Relaxed surfaces of Sr3Cd2As2Se2 (R-3m)

Miller indices refer to the conventional cell with roughly a = 4.4 Å, c = 43.9 Å. A slab's termination, or an adsorbate's site, needn't be the most stable one. Unless it was free, the lattice is the bulk crystal's, which may come from another functional.

A (10-17) slab (8 As, 8 Cd, 8 Se and 12 Sr atoms), relaxed in r2SCAN+rVV10:
36
Lattice="4.4392 0 0 -2.2196 17.1259 0 0 0 27.3376" pbc="T T F"
Cd -0.001 7.111 8.196
As 2.219 8.543 8.204
Sr 0 10.783 8.508
Se 2.22 12.959 8.597
Sr 0 15.126 8.848
Se -0.001 0.189 8.905
Sr 2.219 2.344 9.091
As 0.001 4.6 9.053
Cd 2.22 5.883 9.911
Cd 2.219 9.016 10.882
As -0.001 10.452 11.595
Sr 2.22 12.711 11.713
Se 0 14.925 11.901
Sr 0 -0.001 12.029
Se 2.219 2.203 12.173
Sr 0 4.408 12.326
As 2.22 6.667 12.476
Cd 0 8.087 13.089
Cd 0 11.053 14.248
As 2.219 12.473 14.861
Sr 0 14.732 15.011
Se 2.22 16.937 15.164
Sr 2.22 2.014 15.309
Se 0 4.215 15.436
Sr 2.219 6.429 15.625
As 0.001 8.687 15.742
Cd 2.22 10.124 16.456
Cd 2.219 13.257 17.427
Sr 2.22 16.795 18.247
As -0.001 14.54 18.285
Se 2.22 1.824 18.432
Sr 0 4.014 18.489
Se 2.219 6.18 18.741
Sr 0 8.357 18.829
As 2.22 10.596 19.134
Cd 0.001 12.028 19.141

A (0001) slab (2 As, 2 Cd, 2 Se and 3 Sr atoms), relaxed in r2SCAN+rVV10:
9
Lattice="4.4392 0 0 -2.2196 3.8444 0 0 0 28.0388" pbc="T T F"
Cd 0 0 7.905
As 0 2.563 8.498
Sr 2.22 1.281 10.442
Se 0 0 12.229
Sr 0 2.563 14.019
Se 2.22 1.281 15.81
Sr 0 0 17.596
As 0 2.563 19.541
Cd 2.22 1.281 20.134

A (1 0 -1 10) slab (8 As, 8 Cd, 8 Se and 12 Sr atoms), relaxed in r2SCAN+rVV10:
36
Lattice="4.4392 0 0 0 19.4177 0 0 0 25.4705" pbc="T T F"
As 0 4.002 7.623
Sr 2.22 1.808 7.975
Cd 2.22 5.247 8.109
Se 0 19.036 8.201
Sr 2.22 16.929 8.506
Se 0 14.731 8.634
Sr 2.22 12.618 8.873
As 0 10.356 8.957
Cd 2.22 8.962 9.109
As 2.22 6.67 10.476
Sr 0 4.322 10.784
Se 2.22 2.176 11.083
Cd 0 8.074 11.061
Sr 0 0.004 11.291
Cd 0 11.247 11.542
Se 2.22 17.206 11.573
Sr 0 15.04 11.731
As 2.22 12.758 11.98
As 0 9.197 13.49
Sr 2.22 6.915 13.739
Se 0 4.749 13.897
Cd 2.22 10.708 13.929
Sr 2.22 2.533 14.179
Se 0 0.361 14.388
Cd 2.22 13.881 14.41
Sr 2.22 17.633 14.686
As 0 15.285 14.995
Cd 0 12.992 16.361
As 2.22 11.598 16.513
Sr 0 9.337 16.597
Se 2.22 7.224 16.837
Sr 0 5.026 16.965
Se 2.22 2.919 17.27
Cd 0 16.708 17.362
Sr 0 0.729 17.496
As 2.22 17.953 17.848
